Relaxed structures: F-43m ZnS(110) on Fm-3m CeO2(110)

1 cell of ZnS(110) on 1 of CeO2(110), with [1-10] along [1-10]; the film is strained by +1.0% and +1.0% in the plane and −0.6% along its normal. The learned potential PET-MAD placed the film on the substrate, for up to three pairs of terminations. DFT then relaxed up to 6 Å on each side of the interface, with the rest of the substrate held and the rest of the film rigid, and the same atoms of each slab alone.

The interface (10 Ce, 20 O, 10 S and 10 Zn atoms), relaxed in r2SCAN+rVV10:
50
Lattice="3.8341 0 0 0 5.4222 0 0 0 50.4" pbc="T T F"
O 0 1.415 7.059
O 3.826 3.987 7.063
Ce 1.918 2.706 7.187
Ce 0.001 5.419 8.823
O 1.92 1.36 8.934
O 1.917 4.057 8.934
O 3.833 4.06 10.849
O 0.001 1.354 10.85
Ce 1.918 2.711 10.895
Ce 0 0 12.759
O 1.917 1.355 12.759
O 1.917 4.067 12.759
O 0 1.355 14.676
Ce 1.917 2.711 14.676
O 0 4.067 14.676
Ce 0 0 16.593
O 1.917 1.355 16.593
O 1.917 4.067 16.593
O 0 1.355 18.51
Ce 1.917 2.711 18.51
O 0 4.067 18.51
Ce 0 0.009 20.409
O 1.917 1.352 20.412
O 1.917 4.064 20.442
O 0 1.399 22.281
Ce 1.917 2.701 22.379
O 0 4.105 22.399
O 1.917 1.211 24.015
Ce 0 0.045 24.161
O 1.917 4.06 24.488
Zn 1.918 3.104 26.212
S 0.001 1.856 26.395
S 1.918 4.559 28.114
Zn 0.001 0.468 28.242
Zn 1.919 3.208 30.024
S 0.002 1.869 30.082
Zn 0.002 0.479 31.937
S 1.919 4.561 31.937
S 0.002 1.849 33.824
Zn 1.919 3.19 33.824
Zn 0.002 0.479 35.711
S 1.919 4.561 35.711
S 0.002 1.849 37.598
Zn 1.919 3.19 37.598
Zn 0.003 0.472 39.459
S 1.919 4.545 39.502
S 0.001 1.849 41.358
Zn 1.919 3.191 41.445
Zn 3.831 0.1 42.812
S 1.915 4.476 43.363

The strained slab of F-43m ZnS(110) alone (10 S and 10 Zn atoms), relaxed in r2SCAN+rVV10:
20
Lattice="3.8341 0 0 0 5.4222 0 0 0 30.24" pbc="T T F"
S 3.832 1.776 6.523
Zn 1.914 2.82 7.074
Zn 0.003 0.492 8.444
S 1.918 4.572 8.533
S 0.002 1.846 10.389
Zn 1.92 3.193 10.429
Zn 0.004 0.494 12.291
S 1.92 4.575 12.29
S 0.003 1.864 14.177
Zn 1.921 3.205 14.178
Zn 0.004 0.494 16.065
S 1.92 4.575 16.064
S 0.003 1.864 17.952
Zn 1.921 3.205 17.952
Zn 0.004 0.487 19.812
S 1.92 4.559 19.856
S 0.002 1.863 21.711
Zn 1.921 3.206 21.799
Zn 3.832 0.114 23.166
S 1.917 4.49 23.717
